Relaxed point defects in ScPd3 (Pm-3m)

Each is one defect in a periodic cell, named by the atoms that it adds and removes. Nearby atoms may have rearranged, and its site needn't be the most stable one. Unless it was free, the lattice is the bulk crystal's, which may come from another functional.

One interstitial H atom (HPd6Sc2), relaxed in r2SCAN with the lattice free:
9
Lattice="-3.9965 -3.9965 0 0 3.9965 -3.9965 0 -3.9965 -3.9965" pbc="T T T"
Pd -2.089 -3.845 -5.884
H -2.089 -1.833 -5.884
Pd -0.077 -1.833 -5.884
Pd -2.089 -5.83 -3.899
Sc -0.091 -3.831 -3.886
Pd -2.089 -1.833 -3.873
Sc -0.091 0.165 -3.886
Pd -2.089 -3.818 -1.888
Pd -0.104 -1.833 -1.888
